Relaxed structures from a DFT study of O on C's site at the coherent twin boundary on (111) in SiC (F-43m)

They can include metastable forms and reference structures, such as a clean host or a free molecule. Learned potentials proposed many of the starting structures, and made any amorphous part.

A guest at one site (C167OSi168), relaxed in r2SCAN:
336
Lattice="9.2414 -5.3355 0 0 10.671 0 0 0 35.2273" pbc="T T T"
O 0 10.409 1.786
C 4.621 -2.666 1.879
C 7.661 -2.645 1.863
C 3.049 0 1.876
C 6.149 0.008 1.881
C 1.578 2.689 1.864
C 4.62 2.669 1.879
C 7.701 2.655 1.873
C 0 5.345 1.871
C 3.093 5.343 1.88
C 6.193 5.334 1.876
C 1.54 7.989 1.872
Si 6.158 -3.555 2.503
Si 4.613 -0.892 2.512
Si 7.709 -0.875 2.521
Si 3.083 1.781 2.503
Si 6.15 1.779 2.511
Si 4.628 4.444 2.512
Si 7.653 4.386 2.515
Si 1.534 4.46 2.521
Si -0.001 7.105 2.502
Si 3.091 7.114 2.511
Si 1.592 9.719 2.515
Si 9.239 -3.134 2.655
C 6.165 -3.55 4.391
C 1.521 -0.874 4.368
C 4.617 -0.88 4.392
C 7.69 -0.872 4.404
C 0 1.787 4.442
C 3.077 1.786 4.391
C 6.161 1.789 4.393
C 1.552 4.464 4.404
C 4.625 4.456 4.392
C 7.721 4.461 4.367
C 0 7.12 4.392
C 3.081 7.124 4.393
Si 7.703 -4.439 5.025
Si 3.08 -1.77 5.008
Si 6.158 -1.765 5.025
Si 1.539 0.896 5.025
Si 4.622 0.898 5.022
Si 7.695 0.899 5.028
Si 0 3.587 5.018
Si 3.083 3.57 5.025
Si 6.161 3.566 5.009
Si 1.546 6.235 5.028
Si 4.62 6.233 5.022
Si 0 8.897 5.023
C 7.699 -4.438 6.907
C 3.075 -1.765 6.899
C 6.159 -1.77 6.909
C 1.542 0.898 6.907
C 4.621 0.899 6.907
C 7.702 0.902 6.912
C 0 3.575 6.914
C 3.082 3.565 6.908
C 6.166 3.57 6.899
C 1.539 6.237 6.912
C 4.62 6.234 6.907
C 0 8.903 6.904
Si 4.619 -2.658 7.537
Si 7.701 -2.656 7.539
Si 0 0.011 7.535
Si 3.081 0.011 7.54
Si 6.162 0.009 7.539
Si 1.539 2.68 7.539
Si 4.622 2.677 7.537
Si 7.702 2.678 7.54
Si 0 5.349 7.547
Si 3.079 5.345 7.539
Si 6.16 5.347 7.54
Si 1.539 8.013 7.54
C 4.618 -2.659 9.431
C 7.701 -2.66 9.432
C 0 0.008 9.43
C 3.081 0.008 9.432
C 6.161 0.008 9.432
C 1.54 2.676 9.432
C 4.623 2.677 9.431
C 7.701 2.678 9.432
C 0 5.346 9.438
C 3.08 5.344 9.432
C 6.16 5.344 9.432
C 1.54 8.013 9.432
Si 7.701 -4.438 10.058
Si 3.08 -1.77 10.059
Si 6.16 -1.771 10.057
Si 1.54 0.897 10.058
Si 4.621 0.897 10.058
Si 7.701 0.898 10.06
Si 0 3.565 10.059
Si 3.081 3.565 10.057
Si 6.161 3.566 10.059
Si 1.54 6.234 10.06
Si 4.62 6.233 10.058
Si 0 8.902 10.059
C 7.701 -4.44 11.945
C 3.08 -1.772 11.946
C 6.16 -1.772 11.945
C 1.54 0.895 11.945
C 4.62 0.896 11.945
C 7.7 0.896 11.947
C 0 3.563 11.946
C 3.08 3.563 11.945
C 6.161 3.563 11.946
C 1.541 6.232 11.947
C 4.62 6.231 11.945
C 0 8.899 11.946
Si 6.161 -3.551 12.574
Si 1.54 -0.883 12.574
Si 4.621 -0.883 12.574
Si 7.701 -0.883 12.574
Si 0 1.784 12.574
Si 3.08 1.784 12.574
Si 6.16 1.785 12.575
Si 1.54 4.452 12.574
Si 4.62 4.452 12.574
Si 7.701 4.452 12.574
Si 0 7.12 12.574
Si 3.081 7.12 12.575
C 6.161 -3.553 14.462
C 1.54 -0.885 14.462
C 4.621 -0.885 14.462
C 7.701 -0.885 14.462
C 0 1.782 14.462
C 3.08 1.782 14.462
C 6.16 1.783 14.462
C 1.54 4.45 14.462
C 4.62 4.45 14.462
C 7.701 4.45 14.462
C 0 7.118 14.462
C 3.08 7.118 14.462
Si 4.621 -2.664 15.09
Si 7.701 -2.664 15.09
Si 0 0.004 15.09
Si 3.08 0.004 15.09
Si 6.161 0.004 15.09
Si 1.54 2.671 15.09
Si 4.62 2.671 15.09
Si 7.701 2.671 15.09
Si 0 5.339 15.089
Si 3.08 5.339 15.09
Si 6.161 5.339 15.09
Si 1.54 8.007 15.09
C 4.621 -2.666 16.978
C 7.701 -2.666 16.977
C 0 0.002 16.978
C 3.08 0.002 16.977
C 6.161 0.002 16.978
C 1.54 2.669 16.977
C 4.62 2.67 16.978
C 7.701 2.669 16.978
C 0 5.337 16.977
C 3.08 5.337 16.978
C 6.161 5.337 16.977
C 1.54 8.005 16.978
Si 7.701 -4.445 17.605
Si 3.08 -1.777 17.605
Si 6.161 -1.777 17.605
Si 1.54 0.891 17.605
Si 4.62 0.891 17.605
Si 7.701 0.891 17.605
Si 0 3.558 17.605
Si 3.08 3.558 17.605
Si 6.161 3.558 17.605
Si 1.54 6.226 17.605
Si 4.62 6.226 17.605
Si 0 8.894 17.605
C 7.701 -4.447 19.493
C 3.08 -1.779 19.493
C 6.161 -1.779 19.493
C 1.54 0.889 19.493
C 4.62 0.889 19.493
C 7.701 0.889 19.493
C 0 3.556 19.493
C 3.08 3.556 19.493
C 6.161 3.556 19.493
C 1.54 6.224 19.493
C 4.62 6.224 19.493
C 0 8.892 19.493
Si 4.62 -0.89 20.121
Si 7.701 -0.89 20.121
Si 0 1.778 20.121
Si 3.08 1.777 20.121
Si 6.161 1.778 20.121
Si 1.54 4.445 20.121
Si 4.62 4.445 20.121
Si 7.701 4.445 20.121
Si 0 7.113 20.121
Si 3.08 7.113 20.121
Si 6.161 7.113 20.121
Si 1.54 9.781 20.121
C 4.621 -0.892 22.009
C 7.701 -0.892 22.009
C 0 1.776 22.009
C 3.08 1.776 22.009
C 6.161 1.776 22.009
C 1.54 4.443 22.009
C 4.621 4.443 22.009
C 7.701 4.443 22.009
C 0 7.111 22.009
C 3.08 7.111 22.009
C 6.161 7.111 22.009
C 1.54 9.779 22.009
Si 7.701 -2.671 22.636
Si 3.08 -0.003 22.636
Si 6.161 -0.003 22.636
Si 1.54 2.664 22.636
Si 4.62 2.664 22.636
Si 7.701 2.665 22.636
Si 0 5.332 22.636
Si 3.08 5.332 22.636
Si 6.161 5.332 22.636
Si 1.54 8 22.636
Si 4.621 8 22.636
Si 0 10.668 22.636
C 7.701 -2.673 24.524
C 3.08 -0.005 24.524
C 6.161 -0.005 24.524
C 1.54 2.662 24.524
C 4.62 2.662 24.524
C 7.701 2.663 24.524
C 0 5.33 24.524
C 3.08 5.33 24.524
C 6.161 5.33 24.524
C 1.54 7.998 24.524
C 4.621 7.998 24.524
C 0 10.666 24.524
Si 6.161 -1.784 25.156
Si 1.54 0.883 25.156
Si 4.62 0.884 25.156
Si 7.701 0.884 25.156
Si 0 3.551 25.156
Si 3.08 3.551 25.156
Si 6.16 3.551 25.156
Si 1.54 6.219 25.156
Si 4.621 6.219 25.156
Si 7.701 6.219 25.156
Si 0 8.887 25.156
Si 3.081 8.887 25.156
C 6.161 -1.786 27.049
C 1.54 0.881 27.049
C 4.62 0.882 27.049
C 7.701 0.882 27.049
C 0 3.549 27.049
C 3.08 3.549 27.049
C 6.16 3.549 27.05
C 1.54 6.217 27.049
C 4.621 6.217 27.049
C 7.701 6.217 27.049
C 0 8.885 27.049
C 3.081 8.885 27.05
Si 7.701 -2.676 27.675
Si 3.08 -0.008 27.675
Si 6.161 -0.008 27.675
Si 1.54 2.659 27.675
Si 4.619 2.659 27.676
Si 7.701 2.66 27.675
Si 0 5.327 27.674
Si 3.08 5.328 27.675
Si 6.161 5.328 27.675
Si 1.54 7.995 27.675
Si 4.622 7.995 27.676
Si 0 10.663 27.675
C 7.701 -2.678 29.563
C 3.08 -0.01 29.563
C 6.161 -0.01 29.562
C 1.54 2.657 29.563
C 4.618 2.657 29.564
C 7.701 2.658 29.562
C 0 5.325 29.56
C 3.08 5.326 29.562
C 6.161 5.326 29.563
C 1.54 7.993 29.562
C 4.623 7.993 29.564
C 0 10.661 29.564
Si 4.621 -0.9 30.19
Si 7.702 -0.9 30.19
Si 0 1.769 30.191
Si 3.078 1.767 30.193
Si 6.16 1.769 30.19
Si 1.539 4.436 30.189
Si 4.62 4.436 30.19
Si 7.7 4.436 30.189
Si 0 7.103 30.188
Si 3.081 7.104 30.19
Si 6.163 7.103 30.193
Si 1.541 9.771 30.189
C 4.621 -0.901 32.077
C 7.702 -0.902 32.076
C 0 1.768 32.081
C 3.075 1.764 32.086
C 6.159 1.767 32.077
C 1.539 4.434 32.076
C 4.62 4.435 32.077
C 7.7 4.433 32.079
C 0 7.099 32.075
C 3.082 7.103 32.077
C 6.166 7.1 32.086
C 1.541 9.769 32.079
Si 6.162 -1.787 32.706
Si 1.53 0.873 32.71
Si 4.62 0.876 32.707
Si 7.697 0.875 32.702
Si 0 3.548 32.705
Si 3.079 3.548 32.706
Si 6.158 3.544 32.704
Si 1.544 6.211 32.702
Si 4.621 6.212 32.706
Si 7.711 6.208 32.71
Si 0 8.877 32.695
Si 3.083 8.88 32.704
C 6.162 -1.788 34.59
C 1.526 0.869 34.62
C 4.616 0.879 34.594
C 7.697 0.874 34.588
C 0 3.546 34.596
C 3.079 3.547 34.59
C 6.16 3.546 34.593
C 1.544 6.21 34.588
C 4.625 6.214 34.594
C 7.715 6.204 34.62
C 0 8.866 34.588
C 3.081 8.882 34.593
Si 0 10.628 35.149
Si 7.696 -2.674 35.22
Si 3.082 -0.008 35.219
Si 6.158 -0.01 35.22
Si 7.697 2.644 35.214
Si 1.544 2.66 35.22
Si 4.613 2.657 35.221
Si 0 5.333 35.219
Si 3.083 5.326 35.22
Si 6.159 5.326 35.219
Si 1.544 7.979 35.213
Si 4.628 7.993 35.222

A guest at one site (C167OSi168), relaxed in r2SCAN:
336
Lattice="9.2414 -5.3355 0 0 10.671 0 0 0 35.2273" pbc="T T T"
C 4.621 -2.668 1.875
C 7.702 -2.668 1.875
C 0.001 0 1.875
C 3.081 0 1.875
C 6.162 0 1.874
C 1.541 2.668 1.875
C 4.621 2.668 1.875
C 7.702 2.668 1.875
C 0.001 5.335 1.875
C 3.081 5.335 1.874
C 6.162 5.335 1.875
C 1.541 8.003 1.875
Si 6.162 -3.557 2.502
Si 1.541 -0.889 2.502
Si 4.621 -0.889 2.502
Si 7.702 -0.889 2.502
Si 0.001 1.778 2.502
Si 3.081 1.778 2.502
Si 6.162 1.778 2.502
Si 1.541 4.446 2.502
Si 4.621 4.446 2.502
Si 7.702 4.446 2.502
Si 0.001 7.114 2.502
Si 3.081 7.114 2.502
C 6.161 -3.557 4.389
C 1.541 -0.889 4.389
C 4.621 -0.889 4.388
C 7.702 -0.889 4.388
C 0.001 1.778 4.389
C 3.081 1.778 4.389
C 6.161 1.778 4.388
C 1.541 4.446 4.388
C 4.621 4.446 4.388
C 7.702 4.446 4.389
C 0.001 7.114 4.389
C 3.081 7.114 4.388
Si 7.702 -4.446 5.016
Si 3.081 -1.779 5.015
Si 6.162 -1.778 5.016
Si 1.541 0.889 5.016
Si 4.622 0.889 5.016
Si 7.701 0.889 5.016
Si 0.001 3.557 5.015
Si 3.081 3.557 5.016
Si 6.161 3.557 5.015
Si 1.541 6.224 5.016
Si 4.621 6.224 5.016
Si 0.001 8.892 5.016
C 7.702 -4.446 6.902
C 3.082 -1.779 6.901
C 6.162 -1.778 6.902
C 1.541 0.889 6.902
C 4.622 0.889 6.902
C 7.701 0.889 6.902
C 0.001 3.558 6.901
C 3.081 3.557 6.902
C 6.161 3.556 6.901
C 1.541 6.225 6.902
C 4.621 6.224 6.902
C 0.001 8.892 6.902
Si 4.622 -2.668 7.534
Si 7.702 -2.667 7.534
Si 0.001 0 7.534
Si 3.082 -0.001 7.534
Si 6.161 0 7.536
Si 1.541 2.668 7.534
Si 4.62 2.667 7.534
Si 7.701 2.667 7.533
Si 0.001 5.336 7.534
Si 3.081 5.335 7.536
Si 6.161 5.335 7.533
Si 1.542 8.003 7.534
C 4.623 -2.669 9.425
C 7.702 -2.666 9.425
C 0 0 9.426
C 3.082 -0.001 9.425
C 6.162 0 9.429
C 1.54 2.669 9.425
C 4.619 2.666 9.425
C 7.7 2.667 9.425
C 0.001 5.338 9.425
C 3.081 5.336 9.429
C 6.16 5.334 9.425
C 1.543 8.003 9.425
Si 7.699 -4.445 10.047
Si 3.084 -1.78 10.049
Si 1.544 0.891 10.047
Si 0 3.561 10.049
Si 6.158 3.555 10.049
Si 0.001 8.889 10.047
Si 6.162 -1.779 10.054
Si 4.621 0.889 10.054
Si 7.702 0.89 10.054
Si 3.081 3.556 10.054
Si 1.54 6.225 10.054
Si 4.622 6.225 10.054
C 7.696 -4.443 11.933
C 3.085 -1.781 11.935
C 6.161 -1.778 11.943
C 1.546 0.892 11.933
C 4.621 0.889 11.943
C 7.702 0.889 11.943
C 0 3.562 11.935
C 3.081 3.557 11.943
C 6.157 3.554 11.934
C 1.541 6.224 11.943
C 4.621 6.225 11.943
C 0.001 8.886 11.933
Si 1.539 -0.888 12.547
Si 0.001 1.777 12.547
Si 7.702 4.447 12.547
Si 6.159 -3.556 12.567
Si 4.622 -0.888 12.569
Si 7.699 -0.889 12.569
Si 3.083 1.78 12.567
Si 6.162 1.777 12.569
Si 1.542 4.447 12.569
Si 4.62 4.448 12.569
Si 0.001 7.112 12.567
Si 3.08 7.112 12.569
C 1.562 -0.901 14.443
C 0.001 1.804 14.443
C 7.678 4.433 14.442
C 6.164 -3.558 14.461
C 4.621 -0.888 14.461
C 7.701 -0.889 14.46
C 3.078 1.777 14.461
C 6.162 1.779 14.46
C 1.541 4.446 14.461
C 4.621 4.447 14.46
C 0.001 7.117 14.461
C 3.08 7.113 14.46
Si 9.24 5.335 14.767
Si 4.616 -2.665 15.087
Si 7.703 -2.663 15.086
Si 3.084 -0.003 15.086
Si 6.162 0 15.083
Si 1.539 2.672 15.086
Si 4.626 2.67 15.087
Si 7.698 2.667 15.086
Si 0 5.33 15.087
Si 3.081 5.336 15.083
Si 6.159 5.333 15.086
Si 1.546 8.002 15.086
C 4.621 -2.667 16.975
C 7.717 -2.686 16.976
C 3.055 -0.002 16.976
C 6.161 0 16.977
C 1.526 2.647 16.976
C 4.622 2.668 16.975
C 7.711 2.692 16.975
C 0.001 5.335 16.975
C 3.081 5.336 16.977
C 6.187 5.332 16.975
C 1.532 8.026 16.976
O 0.004 0.002 17.212
Si 3.084 -1.78 17.602
Si 6.161 -1.787 17.61
Si 4.614 0.894 17.61
Si 7.71 0.894 17.61
Si 3.081 3.548 17.61
Si 0.001 3.56 17.602
Si 6.16 3.556 17.603
Si 1.533 6.229 17.61
Si 4.629 6.229 17.61
Si 7.638 -4.407 17.661
Si 1.602 0.925 17.663
Si 0.003 8.818 17.661
C 7.705 -4.448 19.509
C 3.08 -1.777 19.492
C 6.163 -1.778 19.494
C 1.538 0.888 19.51
C 4.62 0.888 19.494
C 7.701 0.891 19.493
C 0.001 3.556 19.492
C 3.08 3.557 19.494
C 6.163 3.558 19.493
C 1.542 6.226 19.494
C 4.622 6.224 19.493
C 0.001 8.896 19.509
Si 6.156 -3.553 20.124
Si 1.543 -0.89 20.137
Si 4.624 -0.888 20.124
Si 7.7 -0.887 20.124
Si 0.001 1.781 20.137
Si 3.087 1.782 20.126
Si 6.161 1.777 20.124
Si 1.543 4.448 20.124
Si 4.619 4.447 20.124
Si 7.701 4.446 20.137
Si 0.001 7.107 20.124
Si 3.082 7.112 20.124
C 6.161 -3.556 22.011
C 1.543 -0.89 22.015
C 4.621 -0.889 22.009
C 7.702 -0.889 22.009
C 0.001 1.781 22.015
C 3.082 1.779 22.012
C 6.162 1.779 22.009
C 1.541 4.447 22.009
C 4.622 4.446 22.009
C 7.701 4.446 22.015
C 0.001 7.113 22.011
C 3.082 7.115 22.009
Si 4.62 -2.666 22.639
Si 7.701 -2.665 22.64
Si 0.001 0 22.637
Si 3.083 0 22.64
Si 6.162 0 22.635
Si 1.542 2.67 22.64
Si 4.623 2.669 22.639
Si 7.701 2.666 22.64
Si 0.001 5.334 22.639
Si 3.081 5.336 22.635
Si 6.16 5.336 22.64
Si 1.543 8.002 22.64
C 4.621 -2.667 24.524
C 7.701 -2.667 24.525
C 0.001 0 24.524
C 3.082 0.001 24.525
C 6.162 0 24.523
C 1.542 2.668 24.525
C 4.622 2.668 24.524
C 7.702 2.667 24.524
C 0.001 5.335 24.524
C 3.081 5.336 24.523
C 6.161 5.336 24.524
C 1.541 8.003 24.525
Si 7.702 -4.446 25.156
Si 3.081 -1.778 25.156
Si 6.161 -1.778 25.156
Si 1.541 0.89 25.157
Si 4.622 0.89 25.156
Si 7.702 0.889 25.156
Si 0.001 3.557 25.156
Si 3.082 3.557 25.156
Si 6.162 3.557 25.156
Si 1.541 6.224 25.156
Si 4.621 6.225 25.156
Si 0.001 8.892 25.156
C 7.702 -4.446 27.048
C 3.081 -1.778 27.048
C 6.162 -1.778 27.048
C 1.541 0.889 27.048
C 4.622 0.889 27.048
C 7.702 0.889 27.048
C 0.001 3.557 27.048
C 3.082 3.557 27.048
C 6.162 3.557 27.048
C 1.541 6.225 27.048
C 4.621 6.225 27.048
C 0.001 8.893 27.048
Si 4.621 -2.668 27.674
Si 7.702 -2.668 27.674
Si 0.001 0 27.674
Si 3.081 0 27.674
Si 6.162 0 27.674
Si 1.541 2.668 27.674
Si 4.622 2.668 27.674
Si 7.702 2.668 27.674
Si 0.001 5.335 27.674
Si 3.081 5.336 27.674
Si 6.162 5.336 27.674
Si 1.541 8.003 27.674
C 4.621 -2.668 29.56
C 7.702 -2.668 29.56
C 0.001 0 29.56
C 3.081 0 29.56
C 6.162 0 29.56
C 1.541 2.668 29.56
C 4.621 2.668 29.56
C 7.702 2.668 29.56
C 0.001 5.336 29.56
C 3.081 5.336 29.56
C 6.162 5.336 29.56
C 1.541 8.003 29.56
Si 6.162 -3.557 30.188
Si 1.541 -0.889 30.188
Si 4.621 -0.889 30.188
Si 7.702 -0.889 30.188
Si 0.001 1.779 30.188
Si 3.081 1.779 30.188
Si 6.162 1.779 30.188
Si 1.541 4.446 30.188
Si 4.621 4.446 30.188
Si 7.702 4.446 30.188
Si 0.001 7.114 30.188
Si 3.081 7.114 30.188
C 6.162 -3.557 32.074
C 1.541 -0.889 32.074
C 4.621 -0.889 32.074
C 7.702 -0.889 32.074
C 0.001 1.778 32.074
C 3.081 1.778 32.074
C 6.162 1.778 32.074
C 1.541 4.446 32.074
C 4.621 4.446 32.074
C 7.702 4.446 32.074
C 0.001 7.114 32.074
C 3.081 7.114 32.074
Si 7.702 -4.446 32.701
Si 3.081 -1.779 32.702
Si 6.162 -1.779 32.701
Si 1.541 0.889 32.701
Si 4.621 0.889 32.701
Si 7.702 0.889 32.701
Si 0.001 3.557 32.702
Si 3.081 3.557 32.701
Si 6.162 3.557 32.702
Si 1.541 6.225 32.701
Si 4.621 6.225 32.701
Si 0.001 8.892 32.701
C 7.702 -4.446 34.588
C 3.081 -1.779 34.588
C 6.162 -1.779 34.588
C 1.541 0.889 34.588
C 4.621 0.889 34.588
C 7.702 0.889 34.588
C 0.001 3.557 34.588
C 3.081 3.557 34.588
C 6.162 3.557 34.588
C 1.541 6.225 34.588
C 4.621 6.225 34.588
C 0.001 8.892 34.588
Si 4.621 -2.668 35.215
Si 7.702 -2.668 35.215
Si 0.001 0 35.215
Si 3.081 0 35.215
Si 6.162 0 35.215
Si 1.541 2.668 35.215
Si 4.621 2.668 35.215
Si 7.702 2.668 35.215
Si 0.001 5.335 35.215
Si 3.081 5.335 35.215
Si 6.162 5.335 35.215
Si 1.541 8.003 35.215
